Relaxed surfaces of NiAl3Si2O10 (Pca21)

Miller indices refer to the conventional cell with roughly a = 14.9 Å, b = 5.8 Å, c = 7.7 Å. A slab's termination, or an adsorbate's site, needn't be the most stable one. Unless it was free, the lattice is the bulk crystal's, which may come from another functional.

A (001) slab with CH3 added as an adsorbate (Al12CH3Ni4O40Si8, net moment 5 μB), relaxed in r2SCAN with the first 20 atoms held:
68
Lattice="5.779 0 0 0 15.0022 0 0 0 22.1468" pbc="T T F"
O 1.517 2.829 5.825
O 4.248 2.879 5.826
O 4.265 10.331 5.824
O 1.534 10.382 5.825
Al -0.001 2.938 6.63
Si 2.875 3.019 6.636
Al 0.003 10.44 6.629
Si 2.908 10.52 6.635
O 2.907 4.654 7.159
O 2.876 12.154 7.16
O 5.739 4.649 7.282
O 0.044 12.152 7.28
O 5.751 1.732 7.905
Ni 1.449 5.598 7.913
O 0.031 9.236 7.907
Ni 4.333 13.099 7.913
O 2.901 2.127 7.98
Al 4.307 5.53 8.013
O 2.88 9.625 7.977
Al 1.475 13.03 8.014
O 2.935 6.733 8.277
O 2.848 14.225 8.3
O 5.747 6.68 8.498
O 0.035 14.169 8.499
Al 2.882 0.826 9.037
Al 2.902 8.318 9.028
Si 0.011 0.709 9.087
Si 5.776 8.219 9.088
O 1.526 4.636 9.726
O 4.25 4.717 9.679
O 4.266 12.119 9.707
O 1.533 12.164 9.68
O 1.372 0.83 9.993
O 4.411 0.844 10.026
O 1.375 8.377 10.008
O 4.413 8.377 9.993
Si 2.9 4.455 10.62
Si 2.902 12.017 10.609
Al 5.778 4.642 10.674
Al 0 12.089 10.655
O 2.995 2.9 11.137
O 2.845 10.487 11.246
O 5.662 3.061 11.396
O 0.068 10.469 11.35
Al 4.414 1.806 11.615
Al 1.435 9.26 11.639
Ni 1.387 1.845 11.735
O 0.001 5.98 11.71
O 2.887 13.127 11.727
O 2.898 5.444 11.847
Ni 4.356 9.362 11.764
O 0.011 13.354 11.766
O 2.87 8.375 12.355
O 0.032 8.438 12.542
O 5.655 0.85 12.551
O 3.012 0.959 12.693
Al 2.908 6.695 13.065
Si 5.772 6.819 13.08
Si 5.759 14.27 13.091
Al 2.902 14.095 13.155
H 3.039 2.78 13.742
O 4.419 6.622 13.901
O 1.374 6.661 13.878
O 4.424 13.974 13.948
O 1.359 14.118 13.909
C 2.994 1.71 13.964
H 2.072 1.474 14.489
H 3.853 1.411 14.563

A (001) slab with CH3 added as an adsorbate (Al12CH3Ni4O40Si8, net moment 5 μB), relaxed in r2SCAN with the first 20 atoms held:
68
Lattice="5.779 0 0 0 15.0022 0 0 0 22.1468" pbc="T T F"
O 4.395 6.585 5.825
O 1.385 14.087 5.824
O 1.347 6.633 5.85
O 4.433 14.133 5.85
Al 2.884 6.687 6.643
Si 5.745 6.77 6.649
Al 2.897 14.188 6.643
Si 0.035 14.27 6.648
O 0.015 0.904 7.173
O 5.766 8.406 7.172
O 2.951 0.897 7.298
O 2.83 8.398 7.299
Ni 1.472 1.85 7.938
O 2.902 5.475 7.91
Ni 4.31 9.352 7.937
O 2.872 12.979 7.913
Al 4.392 1.774 8.023
O 5.766 5.875 7.991
Al 1.389 9.275 8.023
O 0.012 13.375 7.99
O 5.749 2.982 8.297
O 0.034 10.475 8.317
O 2.967 2.927 8.518
O 2.812 10.419 8.513
Al 0.022 4.568 9.043
Si 2.892 4.468 9.102
Si 2.891 11.961 9.101
Al 5.76 12.078 9.052
O 4.442 0.917 9.71
O 1.386 0.963 9.723
O 1.345 8.395 9.693
O 4.392 8.386 9.716
O 1.528 4.612 10.006
O 4.268 4.652 10.021
O 1.515 12.119 10.041
O 4.254 12.067 10.004
Si 0.039 0.717 10.636
Si 5.755 8.273 10.623
Al 2.899 0.902 10.689
Al 2.875 8.343 10.666
O 0.101 14.163 11.155
O 5.737 6.746 11.265
O 2.936 6.724 11.362
O 2.791 14.319 11.408
Al 1.528 13.074 11.629
O 2.913 2.233 11.732
Al 4.318 5.522 11.653
O 0.006 9.391 11.731
Ni 1.458 5.613 11.781
O 2.872 9.616 11.764
Ni 4.281 13.098 11.752
O 5.763 1.703 11.863
O 5.75 4.631 12.371
O 2.918 4.696 12.555
O 2.764 12.11 12.566
O 0.122 12.22 12.712
Al 0.01 2.954 13.084
Si 2.883 3.078 13.097
Si 2.861 10.524 13.096
Al 0.012 10.354 13.164
H 0.057 14.035 13.768
O 1.525 2.875 13.908
O 4.258 2.925 13.905
O 4.244 10.359 13.905
O 1.531 10.231 13.96
C 0.11 12.962 13.985
H 1.019 12.73 14.535
H 5.015 12.656 14.559

A (001) slab with CH3 added as an adsorbate (Al12CH3Ni4O40Si8, net moment 5 μB), relaxed in r2SCAN with the first 20 atoms held:
68
Lattice="5.779 0 0 0 15.0022 0 0 0 22.1468" pbc="T T F"
O 4.395 6.585 5.825
O 1.385 14.087 5.824
O 1.347 6.633 5.85
O 4.433 14.133 5.85
Al 2.884 6.687 6.643
Si 5.745 6.77 6.649
Al 2.897 14.188 6.643
Si 0.035 14.27 6.648
O 0.015 0.904 7.173
O 5.766 8.406 7.172
O 2.951 0.897 7.298
O 2.83 8.398 7.299
Ni 1.472 1.85 7.938
O 2.902 5.475 7.91
Ni 4.31 9.352 7.937
O 2.872 12.979 7.913
Al 4.392 1.774 8.023
O 5.766 5.875 7.991
Al 1.389 9.275 8.023
O 0.012 13.375 7.99
O 5.747 2.971 8.32
O 0.033 10.483 8.288
O 2.966 2.912 8.517
O 2.814 10.429 8.492
Al 5.759 12.063 9.038
Si 2.888 4.464 9.098
Al 0.019 4.581 9.061
Si 2.889 11.955 9.089
O 4.434 0.912 9.724
O 1.35 8.427 9.711
O 4.39 8.47 9.723
O 1.378 0.929 9.763
O 1.531 4.554 10.002
O 4.257 4.615 10.024
O 1.516 12.122 10.016
O 4.25 12.089 9.997
Si 5.746 8.244 10.633
Si 0.017 0.722 10.652
Al 2.903 0.812 10.678
Al 2.887 8.346 10.705
O 5.695 6.704 11.165
O 0.042 14.167 11.192
O 3.002 6.759 11.414
O 2.834 14.199 11.371
Al 1.466 12.974 11.644
Al 4.321 5.543 11.654
Ni 1.46 5.586 11.774
O 0.019 9.265 11.831
O 2.871 9.662 11.776
Ni 4.322 13.069 11.771
O 5.748 1.694 11.899
O 2.935 2.034 11.86
O 5.648 4.594 12.442
O 0.038 12.125 12.408
O 3.022 4.583 12.593
O 2.862 12.151 12.551
Al 0.035 2.99 13.036
Si 2.836 3.058 13.068
Al 5.773 10.442 13.107
Si 2.898 10.537 13.118
O 1.515 2.831 13.946
O 1.523 10.412 13.936
O 4.258 10.369 13.939
O 4.246 2.744 14.021
H 3.8 0.749 14.5
C 4.191 1.647 14.981
H 5.199 1.474 15.345
H 3.543 1.948 15.801

A (001) slab with CH3 added as an adsorbate (Al12CH3Ni4O40Si8, net moment 1.1 μB), relaxed in r2SCAN with the first 20 atoms held:
68
Lattice="5.779 0 0 0 15.0022 0 0 0 22.1468" pbc="T T F"
O 1.517 2.829 5.825
O 4.248 2.879 5.826
O 4.265 10.331 5.824
O 1.534 10.382 5.825
Al -0.001 2.938 6.63
Si 2.875 3.019 6.636
Al 0.003 10.44 6.629
Si 2.908 10.52 6.635
O 2.907 4.654 7.159
O 2.876 12.154 7.16
O 5.739 4.649 7.282
O 0.044 12.152 7.28
O 5.751 1.732 7.905
Ni 1.449 5.598 7.913
O 0.031 9.236 7.907
Ni 4.333 13.099 7.913
O 2.901 2.127 7.98
Al 4.307 5.53 8.013
O 2.88 9.625 7.977
Al 1.475 13.03 8.014
O 2.934 6.733 8.271
O 2.848 14.222 8.307
O 5.743 6.681 8.474
O 0.036 14.164 8.504
Al 2.884 0.831 9.047
Al 2.898 8.313 9.024
Si 0.01 0.715 9.086
Si 5.771 8.206 9.077
O 1.508 4.644 9.726
O 4.25 4.722 9.681
O 4.26 12.136 9.737
O 1.535 12.188 9.715
O 1.367 0.823 9.993
O 4.419 0.843 10.012
O 1.367 8.351 10.003
O 4.411 8.357 9.988
Si 2.889 4.484 10.616
Si 2.902 11.965 10.633
Al 5.767 4.589 10.691
Al 5.778 12.058 10.662
O 2.982 2.945 11.148
O 2.839 10.412 11.182
O 5.656 3.003 11.406
O 0.068 10.445 11.36
Al 4.348 1.782 11.64
Al 1.424 9.215 11.633
Ni 1.429 1.836 11.761
O 2.888 5.509 11.812
O 5.771 5.915 11.751
Ni 4.347 9.318 11.756
O 5.753 13.286 11.838
O 2.899 12.945 11.874
O 3.017 0.843 12.429
O 2.856 8.368 12.392
O 0.023 8.399 12.541
O 5.647 0.827 12.581
Al 2.849 14.238 13.017
Al 2.898 6.683 13.089
Si 5.762 6.781 13.098
Si 0.057 14.303 13.054
O 1.364 6.648 13.907
O 4.408 6.614 13.929
O 1.375 14.085 13.937
O 4.42 13.983 13.997
H 4.697 11.934 14.325
C 4.461 12.833 14.894
H 3.482 12.746 15.357
H 5.224 13.018 15.646
